Relaxed structures from a DFT study of interstitial O near the interface of amorphous Al2O3 on amorphous InGaZn4O7

They can include metastable forms and reference structures, such as a clean host or a free molecule. Learned potentials proposed many of the starting structures, and made any amorphous part.

A periodic cell (Al52Ga11In11O156Zn44, charge -2), relaxed in r2SCAN:
274
Lattice="11 0 0 0 11 0 0 0 25.5228" pbc="T T T"
Zn 3.537 4.407 0.068
O 8.547 7.726 0.148
Zn 0.532 1.313 0.192
O 5.506 3.929 0.166
Al 10.657 4.576 0.349
Zn 5.054 8.615 0.368
Ga 6.615 0.467 0.505
Zn 2.171 7.008 0.453
Zn 10.48 7.898 0.505
O 6.986 9.7 0.559
In 7.497 5.748 0.68
O 3.183 8.86 0.791
Zn 8.591 2.236 1.448
O 2.948 5.602 1.445
O 5.941 7.179 1.385
O 3.932 1.865 1.651
O 10.401 1.501 1.781
O 6.818 1.328 2.098
O 7.732 3.898 2.052
O 10.844 4.459 2.123
O 0.876 7.585 2.112
In 7.73 8.391 2.101
In 5.669 3.176 2.296
Zn 4.426 6.509 2.403
O 8.517 6.478 2.485
Zn 1.335 5.659 2.644
Zn 2.39 8.91 2.697
O 1.691 10.703 2.824
Zn 10.759 10.848 2.789
O 9.555 9.302 2.893
Ga 3.037 0.963 3.024
Zn 0.325 2.727 3.122
O 4.827 4.862 3.318
In 8.934 4.762 3.623
Zn 10.558 7.733 3.613
O 6.96 9.554 3.599
O 3.795 7.891 3.664
Zn 6.262 0.591 3.833
O 2.156 2.437 3.774
O 4.36 10.96 3.792
O 5.445 2.506 4.37
O 1.905 5.443 4.496
Zn 5.314 8.908 4.458
Ga 8.652 10.013 4.544
O 10.133 3.234 4.577
O 10.312 0.131 4.736
In 3.389 3.829 4.755
Zn 5.762 5.739 4.788
O 9.928 6.328 4.923
O 0.976 8.415 4.881
O 7.733 0.516 5.16
O 7.546 4.954 5.242
Zn 2.598 7.269 5.157
Zn 0.921 10.321 5.42
O 6.404 7.367 5.522
Zn 4.278 0.473 5.685
O 8.966 8.657 5.749
Zn 9.437 1.651 5.802
In 0.311 4.749 5.833
Ga 8.179 6.834 5.854
O 4.677 4.716 6.089
O 5.33 9.879 6.138
O 2.434 0.241 6.221
In 6.432 3.226 6.185
O 1.987 3.568 6.647
In 10.754 7.912 6.643
O 3.408 7.866 6.822
Zn 6.802 0.12 6.921
O 5.247 1.554 6.982
Zn 1.526 1.698 7.05
O 7.954 2.05 7.212
O 9.93 4.386 7.22
Zn 5.461 8.306 7.224
O 0.872 6.316 7.334
O 10.687 1.443 7.504
O 0.742 9.533 7.461
Zn 2.781 9.635 7.465
O 8.759 6.976 7.69
Zn 4.809 5.244 7.936
O 6.352 4.119 8.17
Zn 2.514 6.865 8.214
Zn 9.566 2.901 8.341
O 6.816 9.818 8.426
Ga 2.082 3.899 8.511
O 5.71 6.886 8.508
Zn 4.236 1.201 8.558
Zn 0.019 10.899 8.629
Zn 10.348 5.543 8.777
Zn 7.43 5.69 8.828
O 2.586 2.146 8.914
Zn 6.988 2.463 8.922
O 3.874 10.316 8.933
O 3.276 5.159 9.115
In 8.323 8.566 9.057
O 8.746 4.491 9.528
O 0.628 4.088 9.569
O 9.54 10.125 9.715
O 2.487 7.738 9.882
O 5.655 1.442 9.957
O 8.602 2.046 10.105
O 10.531 7.019 10.144
Zn 5.732 10.287 10.073
O 1.169 10.987 10.24
O 7.577 7.182 10.418
Zn 5.573 7.339 10.385
In 2.869 9.648 10.702
Ga 8.579 0.375 10.818
In 2.106 1.755 10.954
Ga 1.13 7.235 10.983
Ga 8.45 3.683 11.17
Zn 3.505 5.147 11.174
O 4.801 8.897 11.262
Ga 5.382 2.479 11.432
O 6.607 3.867 11.435
Zn 0.428 4.448 11.445
Zn 10.801 9.955 11.362
O 7.171 10.427 11.398
O 3.698 3.229 11.604
Zn 9.095 6.915 11.603
O 3.437 0.366 11.841
O 9.631 4.968 11.937
O 4.979 6.177 11.92
O 1.199 8.784 12.002
O 1.763 5.811 12.087
O 9.791 0.369 12.208
O 0.708 2.665 12.204
O 9.416 8.59 12.624
Zn 6.489 5.332 12.775
O 8.479 2.635 12.931
Zn 4.742 7.867 12.961
Zn 7.769 9.55 13.003
Ga 10.186 1.933 13.114
O 5.609 1.627 13.173
Al 4.077 0.57 13.441
O 7.975 6.225 13.677
Zn 0.036 8.58 13.652
Zn 9.656 5.333 13.853
O 3.038 7.559 13.901
Zn 4.278 3.294 14.008
Al 2.026 6.101 14.002
Ga 7.098 2.437 14.121
O 6.324 8.335 14.111
Zn 1.534 2.741 14.154
O 3.153 1.696 14.329
O 6.166 4.08 14.341
O 2.717 4.461 14.266
O 0.262 6.705 14.283
O 4.218 10.02 14.344
O 10.585 3.814 14.431
O 0.153 1.301 14.485
O 7.233 10.624 14.608
O 1.238 9.655 14.805
Al 2.859 8.953 14.946
Al 7.542 7.327 14.99
Al 5.787 9.778 15.24
Al 0.37 0.01 15.561
O 7.783 1.895 15.778
O 8.986 7.861 15.879
Al 8.13 0.189 15.978
O 4.353 5.703 16.029
O 9.721 10.441 15.978
Al 10.768 3.808 16.142
Al 5.889 4.781 16.051
O 1.871 6.041 16.059
Al 0.24 6.721 16.096
O 4.577 3.258 16.157
Al 2.979 4.429 16.162
O 1.496 3.273 16.296
O 6.813 6.383 16.268
O 5.324 0.184 16.55
O 10.117 5.46 16.639
O 3.17 8.467 16.6
O 6.303 8.906 16.703
O 7.394 4.167 16.973
Al 9.721 8.98 16.976
O 0.93 0.52 17.07
Al 4.824 1.797 17.101
O 0.33 8.225 17.074
O 9.847 2.881 17.252
Al 3.463 6.496 17.399
Al 1.611 1.999 17.543
Al 7.954 2.552 17.522
Al 8.517 5.412 17.532
O 7.726 10.999 17.724
Al 6.386 7.472 17.804
Al 1.92 8.691 17.842
O 3.281 1.544 17.956
O 3.074 4.72 17.959
Al 6.058 10.257 17.974
O 6.156 2.344 18.202
O 4.979 6.589 18.448
O 7.745 6.616 18.596
O 2.388 7.216 18.628
O 9.477 9.436 18.68
O 1.078 2.931 18.947
O 2.215 10.054 18.875
O 8.769 1.902 19.09
Al 10.176 3.085 19.106
O 9.136 4.582 19.088
O 5.978 8.838 19.088
Al 8.923 0.14 19.238
O 5.081 0.147 19.336
Al 3.321 0.368 19.285
Al 2.493 4.184 19.51
Al 5.72 3.088 19.721
O 6.423 4.686 20.048
O 3.922 3.081 20.117
O 1.105 5.304 20.066
Al 5.162 5.926 20.072
Al 9.995 8.504 20.07
Al 8.16 5.629 20.154
O 0.72 8.424 20.169
O 10.666 0.266 20.273
Al 2.002 6.968 20.338
O 9.345 6.983 20.465
Al 1.169 10.158 20.453
O 3.544 5.564 20.634
Al 5.024 8.633 20.565
O 7.748 10.804 20.557
O 2.437 0.426 20.829
Al 6.101 0.336 20.879
O 10.491 3.047 20.945
O 3.299 8.32 20.98
O 5.9 2.064 21.152
O 5.84 7.146 21.181
Al 0.533 4.381 21.428
O 9.506 9.186 21.641
Al 10.72 1.448 21.673
O 5.28 9.973 21.655
Al 4.253 2.613 21.856
O 2.15 3.774 22.032
O 8.347 5.548 22.017
O 1.812 6.642 22.143
Al 9.021 7.295 22.189
Al 8.397 10.477 22.231
O 0.925 10.078 22.392
O 9.213 1.129 22.526
Al 3.257 5.325 22.51
Al 2.323 0.323 22.633
O 3.95 1.139 22.788
O 4.693 4.076 22.802
Al 2.965 8.053 22.76
O 1.041 1.638 22.926
O 6.819 0.311 22.974
O 10.752 4.822 22.967
O 7.618 7.944 22.986
Al 5.963 7.209 23.074
O 4.2 6.807 23.152
Al 8.919 4.586 23.348
O 10.427 7.493 23.27
O 7.521 3.371 23.385
Al 10.602 9.301 23.407
Al 5.051 10.532 23.386
O 3.252 9.813 23.472
Al 7.872 1.653 23.552
Al 0.808 6.36 23.681
Al 1.626 3.277 23.776
O 8.95 9.941 23.898
Al 6.012 4.216 23.993
O 2.248 5.09 24.083
O 5.732 8.847 24.079
O 6.539 5.87 24.174
O 1.933 7.848 24.243
Al 7.69 8.868 24.557
O 3.033 2.765 24.728
Al 2.106 9.556 25.013
O 5.028 0.389 25.065
O 0.39 3.162 25.108
O 9.047 4.715 25.122
O 0.282 9.514 25.113
O 2.155 0.343 25.337
O 7.982 1.452 25.268
O 0.306 6.15 25.433
Al 3.607 1.354 25.518

A periodic cell (Al52Ga11In11O156Zn44, charge -2), relaxed in r2SCAN:
274
Lattice="11 0 0 0 11 0 0 0 25.5228" pbc="T T T"
Zn 3.564 4.384 0.061
Zn 0.573 1.331 0.216
O 5.532 3.901 0.169
O 8.554 7.72 0.155
Al 10.67 4.565 0.355
Zn 2.205 6.978 0.428
Zn 5.074 8.612 0.392
Ga 6.647 0.473 0.508
Zn 10.498 7.88 0.474
O 7.003 9.702 0.581
In 7.539 5.761 0.69
O 3.198 8.841 0.796
Zn 8.634 2.273 1.429
O 2.987 5.585 1.44
O 5.997 7.174 1.412
O 4.011 1.846 1.642
O 10.438 1.535 1.819
O 6.894 1.339 2.105
O 7.778 3.929 2.085
O 10.856 4.452 2.136
O 0.889 7.565 2.071
In 7.758 8.403 2.118
In 5.709 3.159 2.296
Zn 4.462 6.486 2.398
O 8.645 6.526 2.515
Zn 1.37 5.649 2.627
Zn 2.373 8.879 2.687
Zn 10.766 10.849 2.751
O 9.582 9.303 2.916
O 1.717 10.698 2.928
Ga 3.102 0.951 3.011
Zn 0.374 2.75 3.187
O 4.914 4.848 3.313
In 9.025 4.789 3.641
Zn 10.563 7.672 3.558
O 3.836 7.891 3.618
O 7.005 9.56 3.641
O 2.232 2.464 3.675
O 4.459 10.943 3.729
Zn 6.377 0.569 3.818
O 5.482 2.44 4.405
Zn 5.27 8.984 4.42
O 1.964 5.492 4.464
Ga 8.711 10.004 4.573
O 10.347 0.146 4.712
O 10.268 3.348 4.717
In 3.429 3.854 4.743
O 1.041 8.467 4.742
Zn 5.85 5.772 4.77
O 10.003 6.308 4.997
Zn 2.645 7.277 5.114
Zn 1.119 10.418 5.201
O 7.753 0.448 5.29
O 7.645 4.981 5.262
O 6.487 7.396 5.522
Zn 4.446 0.677 5.596
Zn 9.522 1.592 5.843
O 9.003 8.668 5.816
In 0.442 4.805 5.921
Ga 8.247 6.84 5.911
O 2.595 0.35 6.038
O 4.81 4.702 6.037
In 6.513 3.264 6.172
O 5.155 9.846 6.159
O 2.147 3.551 6.466
In 10.88 8.123 6.534
O 3.448 7.821 6.771
Zn 6.744 10.864 6.889
Zn 1.613 1.712 6.953
O 5.509 1.494 7.052
O 8.223 2.404 7.111
Zn 5.505 8.193 7.184
O 0.809 6.489 7.279
O 0.967 9.658 7.336
Zn 3.051 9.718 7.255
O 10.775 1.413 7.46
O 8.795 6.846 7.741
Zn 4.797 5.174 7.905
O 0.12 4.158 7.953
O 6.351 4.065 8.217
Zn 2.498 6.945 8.195
Zn 9.697 2.878 8.372
O 6.847 9.623 8.366
Zn 4.292 1.238 8.545
Ga 1.946 3.885 8.491
O 5.709 6.81 8.507
Zn 0.153 10.883 8.583
O 2.614 2.116 8.735
Zn 7.052 2.358 8.793
Zn 10.325 5.76 8.815
O 3.194 5.213 8.902
Zn 7.392 5.609 8.908
O 3.943 10.333 8.896
In 8.384 8.478 9.157
O 8.9 4.461 9.434
O 9.611 10.107 9.637
O 5.75 1.397 9.925
O 2.409 7.783 9.88
Zn 5.726 10.208 10.005
O 8.65 2.009 10.065
O 1.19 0.069 10.232
O 10.495 7.097 10.208
O 1.54 3.892 10.322
O 7.551 7.064 10.44
Zn 5.5 7.269 10.367
Ga 8.598 0.317 10.745
In 2.87 9.704 10.651
In 2.126 1.897 10.905
Zn 3.3 5.042 11.038
Ga 8.515 3.664 11.121
Ga 1.116 7.28 11.057
O 4.771 8.865 11.229
O 7.239 10.253 11.243
Zn 10.864 10.029 11.332
Ga 5.505 2.449 11.397
O 6.693 3.879 11.356
O 3.873 3.238 11.7
Zn 9.036 6.904 11.701
O 3.443 0.427 11.775
Zn 0.432 4.399 11.777
O 9.616 4.96 11.937
O 4.857 6.107 11.861
O 1.196 8.855 12.028
O 9.704 0.275 12.227
O 1.703 5.9 12.19
O 0.654 2.517 12.339
Zn 6.415 5.315 12.706
O 9.375 8.554 12.679
O 8.481 2.624 12.935
Zn 4.68 7.812 12.924
Zn 7.748 9.557 12.984
O 5.684 1.55 13.112
Ga 10.127 1.815 13.142
Al 4.088 0.602 13.384
O 7.911 6.215 13.648
Zn 0.009 8.612 13.667
Zn 4.204 3.382 13.79
Zn 9.576 5.34 13.894
O 3.018 7.591 13.931
Ga 7.074 2.424 14.112
Al 2.002 6.136 14.052
O 6.265 8.322 14.081
Zn 1.498 2.675 14.207
O 3.183 1.74 14.283
O 6.118 4.061 14.289
O 2.667 4.474 14.28
O 0.237 6.76 14.335
O 4.191 10.061 14.312
O 10.633 3.932 14.454
O 10.993 1.353 14.639
O 7.218 10.59 14.598
O 1.207 9.716 14.803
Al 2.831 9.011 14.934
Al 7.482 7.323 14.973
Al 5.746 9.765 15.209
Al 0.313 0.008 15.623
O 7.758 1.871 15.776
O 8.908 7.847 15.901
Al 8.091 0.162 15.982
Al 5.855 4.754 16.019
O 4.327 5.695 16.019
O 9.679 10.411 16.012
Al 2.995 4.39 16.147
O 1.866 6.047 16.094
Al 0.237 6.721 16.128
O 4.582 3.26 16.163
Al 10.776 3.827 16.157
O 6.762 6.364 16.245
O 1.495 3.249 16.307
O 5.312 0.179 16.54
O 3.138 8.521 16.586
O 10.118 5.473 16.692
O 6.243 8.885 16.681
O 7.389 4.16 16.944
Al 9.669 8.946 16.992
O 0.905 0.505 17.125
Al 4.821 1.796 17.086
O 0.298 8.232 17.088
O 9.837 2.899 17.254
Al 3.427 6.463 17.391
Al 7.949 2.55 17.504
Al 8.507 5.394 17.54
Al 1.602 1.988 17.562
O 7.696 10.961 17.73
Al 6.356 7.444 17.775
Al 1.904 8.695 17.831
O 3.278 1.534 17.954
O 3.063 4.697 17.959
Al 6.027 10.229 17.953
O 6.157 2.332 18.201
O 4.952 6.575 18.444
O 7.715 6.596 18.588
O 2.374 7.217 18.621
O 9.458 9.419 18.697
O 2.208 10.038 18.891
O 1.068 2.923 18.962
O 8.768 1.876 19.071
Al 10.161 3.074 19.108
O 9.109 4.563 19.107
O 5.968 8.818 19.078
Al 8.902 0.118 19.227
O 5.069 0.125 19.331
Al 3.313 0.355 19.277
Al 2.489 4.171 19.51
Al 5.716 3.078 19.715
O 3.922 3.072 20.126
O 6.411 4.676 20.058
O 1.102 5.297 20.071
Al 5.154 5.92 20.064
Al 9.992 8.497 20.081
Al 8.137 5.625 20.157
O 0.714 8.409 20.188
O 10.668 0.248 20.284
Al 1.998 6.963 20.334
O 9.318 6.984 20.467
Al 1.17 10.145 20.455
O 3.54 5.556 20.638
Al 5.027 8.624 20.562
O 7.749 10.792 20.568
O 2.442 0.422 20.829
Al 6.095 0.319 20.852
O 10.482 3.033 20.953
O 3.302 8.315 20.985
O 5.903 2.045 21.146
O 5.84 7.135 21.182
Al 0.53 4.365 21.425
Al 10.726 1.432 21.675
O 9.513 9.177 21.66
O 5.293 9.962 21.661
Al 4.267 2.6 21.857
O 2.147 3.765 22.037
O 8.347 5.542 22.029
O 1.818 6.634 22.147
Al 9.02 7.286 22.195
Al 8.398 10.469 22.24
O 0.941 10.062 22.398
O 9.222 1.115 22.533
Al 3.262 5.318 22.508
Al 2.335 0.311 22.623
O 3.957 1.132 22.8
O 4.699 4.063 22.812
Al 2.967 8.047 22.76
O 1.051 1.62 22.937
O 6.832 0.299 23.002
O 10.758 4.812 22.969
O 7.618 7.939 22.992
Al 5.966 7.199 23.078
O 4.203 6.802 23.158
Al 8.931 4.575 23.348
O 10.428 7.481 23.281
O 7.533 3.363 23.388
Al 10.607 9.294 23.404
Al 5.071 10.527 23.39
O 3.261 9.813 23.486
Al 7.885 1.646 23.555
Al 0.813 6.346 23.675
Al 1.634 3.265 23.774
O 8.957 9.931 23.911
Al 6.027 4.21 23.997
O 2.262 5.078 24.088
O 5.744 8.838 24.1
O 6.543 5.866 24.191
O 1.938 7.842 24.245
Al 7.692 8.862 24.562
O 3.029 2.744 24.743
Al 2.119 9.548 25.021
O 5.058 0.381 25.07
O 0.397 3.155 25.109
O 9.058 4.701 25.13
O 0.293 9.512 25.114
O 8.014 1.459 25.275
O 2.18 0.325 25.415
O 0.321 6.13 25.428
Al 3.637 1.341 25.519

A periodic cell (Al52Ga11In11O156Zn44), relaxed in r2SCAN:
274
Lattice="11 0 0 0 11 0 0 0 25.5228" pbc="T T T"
Al 3.646 1.36 0.034
Zn 3.595 4.403 0.038
Zn 0.576 1.34 0.138
O 8.571 7.755 0.141
O 5.548 3.9 0.163
Al 10.705 4.593 0.337
Zn 2.243 6.971 0.376
Zn 10.524 7.909 0.44
Zn 5.114 8.636 0.379
Ga 6.657 0.505 0.538
In 7.583 5.816 0.645
O 7.018 9.733 0.569
O 3.236 8.848 0.783
Zn 8.645 2.306 1.418
O 3.02 5.611 1.423
O 6.039 7.197 1.429
O 3.999 1.878 1.69
O 10.47 1.573 1.786
O 7.814 3.998 2.049
O 6.905 1.363 2.144
O 10.914 4.481 2.119
O 0.936 7.59 2.096
In 7.784 8.452 2.094
In 5.759 3.215 2.274
Zn 4.481 6.521 2.37
O 8.765 6.617 2.52
Zn 1.423 5.682 2.614
Zn 2.423 8.879 2.622
Zn 10.747 10.892 2.684
O 9.606 9.351 2.889
Ga 3.098 0.961 3.023
O 1.717 10.674 3.007
Zn 0.402 2.771 3.131
O 4.884 4.877 3.304
Zn 10.536 7.669 3.517
In 9.042 4.845 3.594
O 3.848 7.912 3.642
O 7.006 9.604 3.616
O 4.429 0.015 3.849
O 2.22 2.411 3.825
Zn 6.334 0.692 3.942
O 5.629 2.58 4.386
Zn 5.364 8.932 4.44
O 2.031 5.434 4.47
Ga 8.711 10.025 4.531
O 10.275 3.374 4.639
O 10.321 0.191 4.693
In 3.519 3.782 4.723
Zn 5.726 5.828 4.773
O 0.969 8.375 4.868
O 10.053 6.297 5.011
Zn 1.039 10.319 5.017
Zn 2.654 7.283 5.098
O 7.608 5.148 5.163
O 7.766 0.411 5.359
O 6.334 7.423 5.588
Zn 4.092 0.279 5.731
In 0.437 4.784 5.745
O 8.961 8.629 5.717
Zn 9.505 1.589 5.859
Ga 8.12 6.908 5.887
In 6.65 3.417 6.109
O 4.714 4.734 6.073
O 5.182 9.775 6.197
O 2.267 0.06 6.281
In 10.763 7.889 6.582
O 1.861 3.507 6.68
O 3.252 7.729 6.875
Zn 6.808 10.65 6.878
O 4.568 1.696 7.003
O 8.436 2.727 6.976
O 6.046 1.538 7.098
Zn 1.495 1.599 7.064
Zn 5.292 8.171 7.288
O 0.606 6.103 7.433
O 10.683 1.404 7.622
Zn 2.602 9.495 7.57
O 8.755 6.898 7.7
O 0.664 9.254 7.777
Zn 4.689 5.098 7.97
O 6.311 4.09 8.157
Zn 2.348 6.747 8.263
Zn 9.694 2.887 8.509
Ga 1.96 3.796 8.545
O 6.794 9.569 8.464
O 5.567 6.758 8.553
Zn 0.014 10.812 8.69
Zn 4.05 1.069 8.776
Zn 6.909 2.385 8.794
Zn 7.302 5.662 8.861
Zn 10.245 5.711 8.926
O 3.824 10.169 8.947
O 2.414 2.067 8.989
O 3.134 5.062 9.13
In 8.412 8.471 9.176
O 0.366 4.011 9.41
O 8.776 4.496 9.371
O 9.476 10.146 9.752
O 5.592 1.381 9.941
O 2.4 7.642 9.922
O 8.476 2.043 10.01
Zn 5.716 10.186 10.089
O 10.39 7.14 10.246
O 1.16 10.913 10.303
O 7.509 7.08 10.437
Zn 5.494 7.263 10.408
Ga 8.524 0.403 10.834
In 2.832 9.553 10.76
In 2.07 1.661 11.069
Ga 8.386 3.682 11.085
Ga 1.035 7.24 11.055
Zn 3.435 5.097 11.229
O 6.558 3.887 11.332
O 4.774 8.831 11.286
Ga 5.361 2.457 11.404
Zn 0.366 4.399 11.365
Zn 10.746 9.973 11.44
O 7.125 10.437 11.406
O 3.662 3.173 11.565
O 3.453 0.29 11.85
Zn 8.947 6.933 11.759
O 9.57 4.93 11.857
O 4.913 6.122 11.954
O 1.663 5.752 12.056
O 1.151 8.775 12.06
O 9.769 0.463 12.171
O 0.682 2.69 12.197
O 9.369 8.65 12.656
Zn 6.449 5.287 12.765
O 8.41 2.635 12.858
Zn 4.732 7.815 13.007
Zn 7.709 9.582 13.024
O 5.6 1.624 13.146
Ga 10.143 2.005 13.16
Al 4.099 0.524 13.444
O 7.976 6.23 13.61
Zn 10.98 8.57 13.709
Zn 9.638 5.271 13.804
O 2.989 7.522 13.873
Zn 4.28 3.261 14.039
Al 1.975 6.065 14.013
Ga 7.085 2.42 14.109
O 6.327 8.32 14.118
Zn 1.55 2.684 14.165
O 2.699 4.425 14.23
O 0.189 6.654 14.231
O 3.166 1.653 14.316
O 6.166 4.072 14.33
O 0.188 1.234 14.412
O 10.461 3.703 14.412
O 4.212 9.974 14.352
O 7.193 10.641 14.609
O 1.222 9.61 14.839
Al 2.844 8.905 14.944
Al 7.563 7.311 14.974
Al 5.777 9.76 15.263
Al 0.36 10.991 15.555
O 7.792 1.896 15.753
O 9.046 7.816 15.839
Al 8.124 0.187 15.969
O 4.335 5.7 16
O 1.803 6.01 15.983
O 9.704 10.415 15.952
O 4.571 3.25 16.144
Al 10.729 3.764 16.124
Al 2.945 4.442 16.138
Al 5.88 4.774 16.051
Al 0.165 6.707 16.059
O 6.819 6.37 16.241
O 1.468 3.257 16.26
O 5.312 0.161 16.558
O 10.085 5.41 16.595
O 3.178 8.408 16.592
O 6.377 8.908 16.705
O 7.379 4.148 16.983
Al 9.723 8.963 16.97
O 0.896 0.527 17.063
Al 4.817 1.789 17.094
O 0.322 8.188 17.078
O 9.834 2.844 17.258
Al 3.503 6.499 17.401
Al 1.599 1.995 17.531
Al 7.942 2.521 17.529
Al 8.519 5.375 17.535
O 7.732 0.043 17.721
Al 6.415 7.466 17.8
Al 1.916 8.656 17.835
O 3.271 1.541 17.939
O 3.057 4.731 17.924
Al 6.078 10.258 17.98
O 6.146 2.332 18.197
O 5.017 6.56 18.431
O 7.774 6.611 18.576
O 2.418 7.2 18.629
O 9.47 9.44 18.668
O 2.22 10.042 18.842
O 1.08 2.941 18.928
O 8.759 1.915 19.122
Al 10.179 3.078 19.112
O 9.162 4.584 19.091
O 5.98 8.829 19.078
Al 8.936 0.152 19.242
O 5.086 0.139 19.331
Al 3.328 0.351 19.252
Al 2.501 4.184 19.477
Al 5.737 3.099 19.713
O 3.937 3.109 20.101
O 6.451 4.692 20.052
O 1.136 5.299 20.071
Al 5.191 5.934 20.074
O 0.731 8.418 20.145
Al 10.004 8.51 20.058
Al 8.183 5.631 20.153
O 10.679 0.264 20.263
Al 2.027 6.965 20.336
Al 1.185 10.151 20.425
O 9.347 6.996 20.465
O 3.571 5.585 20.638
Al 5.041 8.65 20.571
O 7.754 10.804 20.557
O 2.45 0.431 20.795
Al 6.106 0.349 20.865
O 10.525 3.039 20.953
O 3.312 8.346 20.979
O 5.906 2.074 21.145
O 5.858 7.161 21.183
Al 0.571 4.369 21.424
O 9.531 9.196 21.641
Al 10.749 1.436 21.674
O 5.302 9.989 21.667
Al 4.26 2.637 21.844
O 2.19 3.765 22.044
O 8.372 5.555 22.026
O 1.838 6.652 22.143
Al 9.038 7.304 22.188
Al 8.412 10.487 22.225
O 0.96 10.073 22.365
O 9.24 1.131 22.527
Al 3.293 5.345 22.507
Al 2.36 0.322 22.587
O 3.968 1.157 22.78
O 4.721 4.089 22.812
Al 2.982 8.078 22.753
O 1.073 1.617 22.948
O 6.846 0.324 22.998
O 10.793 4.832 22.96
O 7.637 7.956 22.988
Al 5.983 7.225 23.074
O 4.219 6.836 23.16
Al 8.967 4.583 23.333
O 10.443 7.505 23.278
O 7.565 3.379 23.394
Al 10.627 9.318 23.38
Al 5.084 10.569 23.393
O 3.269 9.852 23.493
Al 7.907 1.659 23.559
Al 0.826 6.368 23.657
Al 1.664 3.278 23.772
O 8.977 9.956 23.896
Al 6.054 4.223 23.99
O 2.289 5.1 24.089
O 5.764 8.869 24.093
O 6.548 5.887 24.197
O 1.948 7.876 24.233
Al 7.707 8.898 24.542
O 3.038 2.75 24.762
Al 2.141 9.575 25.019
O 5.071 0.418 25.088
O 0.408 3.176 25.087
O 9.094 4.737 25.116
O 0.312 9.552 25.101
O 8.026 1.477 25.285
O 0.349 6.165 25.424
O 2.202 0.328 25.507
